Relaxed surfaces of Fe (Fm-3m)

Miller indices refer to the conventional cell with roughly a = 3.7 Å. A slab's termination, or an adsorbate's site, needn't be the most stable one. Unless it was free, the lattice is the bulk crystal's, which may come from another functional.

A (111) slab with H added as an adsorbate (Fe28H, net moment 75.9 μB), relaxed in RPBE with the first 14 atoms held:
29
Lattice="-1.3001 6.7554 0 -6.5004 2.2518 0 0 0 20.509" pbc="T T F"
Fe 0 0 5.802
Fe -3.9 2.252 5.802
Fe -1.3 2.252 5.802
Fe -5.2 4.504 5.802
Fe -2.6 4.504 5.802
Fe -6.5 6.755 5.802
Fe -3.9 6.755 5.802
Fe -2.6 1.501 7.934
Fe -6.5 3.753 7.934
Fe -3.9 3.753 7.934
Fe -1.3 3.753 7.934
Fe -5.2 6.005 7.934
Fe -2.6 6.005 7.934
Fe -6.5 8.257 7.934
Fe -1.3 0.751 10.07
Fe -5.21 3.02 10.059
Fe -2.611 2.985 10.059
Fe -6.539 5.271 10.092
Fe -3.88 5.254 10.059
Fe -1.266 5.279 10.092
Fe -5.196 7.464 10.092
Fe -3.967 2.247 12.134
Fe -2.563 4.448 12.134
Fe -5.171 4.563 12.134
Fe -1.276 2.229 12.245
Fe -1.331 6.746 12.245
Fe -3.893 6.787 12.245
Fe -6.5 6.755 12.283
H -1.3 0.751 13.264

A (111) slab with H added as an adsorbate (Fe28H, net moment 75.8 μB), relaxed in RPBE with the first 14 atoms held:
29
Lattice="-1.3001 6.7554 0 -6.5004 2.2518 0 0 0 20.509" pbc="T T F"
Fe 0 0 5.802
Fe -3.9 2.252 5.802
Fe -1.3 2.252 5.802
Fe -5.2 4.504 5.802
Fe -2.6 4.504 5.802
Fe -6.5 6.755 5.802
Fe -3.9 6.755 5.802
Fe -2.6 1.501 7.934
Fe -6.5 3.753 7.934
Fe -3.9 3.753 7.934
Fe -1.3 3.753 7.934
Fe -5.2 6.005 7.934
Fe -2.6 6.005 7.934
Fe -6.5 8.257 7.934
Fe -6.5 5.254 10.021
Fe -1.278 0.751 10.088
Fe -5.219 2.949 10.078
Fe -2.637 3.046 10.078
Fe -1.311 5.235 10.088
Fe -3.912 5.273 10.088
Fe -5.145 7.516 10.078
Fe -1.34 2.294 12.102
Fe -5.217 4.448 12.102
Fe -6.444 6.769 12.102
Fe -3.9 2.252 12.221
Fe -2.613 4.526 12.296
Fe -1.313 6.733 12.296
Fe -3.875 6.755 12.296
H -2.6 6.005 13.315

A (111) slab with Cl added as an adsorbate (ClFe28, net moment 76.3 μB), relaxed in RPBE with the first 14 atoms held:
29
Lattice="-1.3001 6.7554 0 -6.5004 2.2518 0 0 0 20.509" pbc="T T F"
Fe 0 0 5.802
Fe -3.9 2.252 5.802
Fe -1.3 2.252 5.802
Fe -5.2 4.504 5.802
Fe -2.6 4.504 5.802
Fe -6.5 6.755 5.802
Fe -3.9 6.755 5.802
Fe -2.6 1.501 7.934
Fe -6.5 3.753 7.934
Fe -3.9 3.753 7.934
Fe -1.3 3.753 7.934
Fe -5.2 6.005 7.934
Fe -2.6 6.005 7.934
Fe -6.5 8.257 7.934
Fe -3.9 5.254 9.992
Fe -1.225 0.749 10.07
Fe -2.639 2.938 10.07
Fe -5.186 2.989 10.107
Fe -6.536 5.32 10.07
Fe -1.295 5.273 10.107
Fe -5.219 7.501 10.107
Fe -5.229 4.536 12.057
Fe -2.614 4.463 12.057
Fe -3.858 6.764 12.057
Fe -1.3 2.252 12.15
Fe -0.02 0.016 12.365
Fe -3.877 2.261 12.365
Fe -6.504 6.731 12.365
Cl -6.5 8.257 14.233

A (111) slab with Cl added as an adsorbate (ClFe28, net moment 75.3 μB), relaxed in RPBE with the first 14 atoms held:
29
Lattice="-1.3001 6.7554 0 -6.5004 2.2518 0 0 0 20.509" pbc="T T F"
Fe 0 0 5.802
Fe -3.9 2.252 5.802
Fe -1.3 2.252 5.802
Fe -5.2 4.504 5.802
Fe -2.6 4.504 5.802
Fe -6.5 6.755 5.802
Fe -3.9 6.755 5.802
Fe -2.6 1.501 7.934
Fe -6.5 3.753 7.934
Fe -3.9 3.753 7.934
Fe -1.3 3.753 7.934
Fe -5.2 6.005 7.934
Fe -2.6 6.005 7.934
Fe -6.5 8.257 7.934
Fe -1.302 1.361 10.04
Fe -5.201 3.614 10.034
Fe -3.91 1.361 10.055
Fe -2.588 3.614 10.057
Fe -6.508 5.863 10.06
Fe -3.892 5.868 10.05
Fe -1.3 5.862 10.084
Fe -2.602 1.301 12.111
Fe -3.915 3.53 12.092
Fe -6.502 3.588 12.101
Fe -5.181 5.787 12.109
Fe -1.299 3.505 12.208
Fe -2.668 5.814 12.198
Fe -6.432 8.067 12.2
Cl -1.302 5.183 14.049

A (111) slab with Cl added as an adsorbate (ClFe28, net moment 76.5 μB), relaxed in RPBE with the first 14 atoms held:
29
Lattice="-1.3001 6.7554 0 -6.5004 2.2518 0 0 0 20.509" pbc="T T F"
Fe 0 0 5.802
Fe -3.9 2.252 5.802
Fe -1.3 2.252 5.802
Fe -5.2 4.504 5.802
Fe -2.6 4.504 5.802
Fe -6.5 6.755 5.802
Fe -3.9 6.755 5.802
Fe -2.6 1.501 7.934
Fe -6.5 3.753 7.934
Fe -3.9 3.753 7.934
Fe -1.3 3.753 7.934
Fe -5.2 6.005 7.934
Fe -2.6 6.005 7.934
Fe -6.5 8.257 7.934
Fe -5.213 3.016 10.027
Fe -2.605 2.985 10.027
Fe -3.882 5.259 10.027
Fe -6.59 5.261 10.071
Fe -1.249 5.329 10.071
Fe -5.161 7.425 10.071
Fe -1.3 0.751 10.232
Fe -3.938 2.225 12.015
Fe -5.205 4.549 12.015
Fe -2.558 4.485 12.015
Fe -6.5 6.755 12.16
Fe -1.3 2.286 12.4
Fe -3.93 6.739 12.4
Fe -7.771 8.99 12.4
Cl -1.3 0.751 14.282

A (111) slab with H added as an adsorbate (Fe28H, net moment 75.2 μB), relaxed in RPBE with the first 14 atoms held:
29
Lattice="-1.3001 6.7554 0 -6.5004 2.2518 0 0 0 20.509" pbc="T T F"
Fe 0 0 5.802
Fe -3.9 2.252 5.802
Fe -1.3 2.252 5.802
Fe -5.2 4.504 5.802
Fe -2.6 4.504 5.802
Fe -6.5 6.755 5.802
Fe -3.9 6.755 5.802
Fe -2.6 1.501 7.934
Fe -6.5 3.753 7.934
Fe -3.9 3.753 7.934
Fe -1.3 3.753 7.934
Fe -5.2 6.005 7.934
Fe -2.6 6.005 7.934
Fe -6.5 8.257 7.934
Fe -6.501 5.871 10.048
Fe -3.902 1.37 10.056
Fe -1.301 1.365 10.055
Fe -5.199 3.617 10.058
Fe -2.597 3.625 10.061
Fe -3.903 5.874 10.065
Fe -1.301 5.874 10.058
Fe -2.616 1.295 12.144
Fe -6.502 3.576 12.147
Fe -2.598 5.818 12.145
Fe -6.504 8.102 12.136
Fe -3.881 3.56 12.151
Fe -1.307 3.573 12.157
Fe -5.195 5.817 12.156
H -6.503 5.071 13.141

A (111) slab (Fe28, net moment 75.7 μB), relaxed in RPBE with the first 14 atoms held:
28
Lattice="-1.3001 6.7554 0 -6.5004 2.2518 0 0 0 20.509" pbc="T T F"
Fe 0 0 5.802
Fe -3.9 2.252 5.802
Fe -1.3 2.252 5.802
Fe -5.2 4.504 5.802
Fe -2.6 4.504 5.802
Fe -6.5 6.755 5.802
Fe -3.9 6.755 5.802
Fe -2.6 1.501 7.934
Fe -6.5 3.753 7.934
Fe -3.9 3.753 7.934
Fe -1.3 3.753 7.934
Fe -5.2 6.005 7.934
Fe -2.6 6.005 7.934
Fe -6.5 8.257 7.934
Fe -3.901 1.381 10.06
Fe -1.301 1.382 10.059
Fe -5.2 3.634 10.059
Fe -2.6 3.635 10.059
Fe -6.501 5.885 10.061
Fe -3.9 5.886 10.059
Fe -1.3 5.886 10.059
Fe -2.602 1.335 12.15
Fe -6.501 3.591 12.15
Fe -3.9 3.588 12.15
Fe -1.3 3.588 12.148
Fe -5.201 5.841 12.149
Fe -2.599 5.84 12.148
Fe -6.501 8.093 12.15
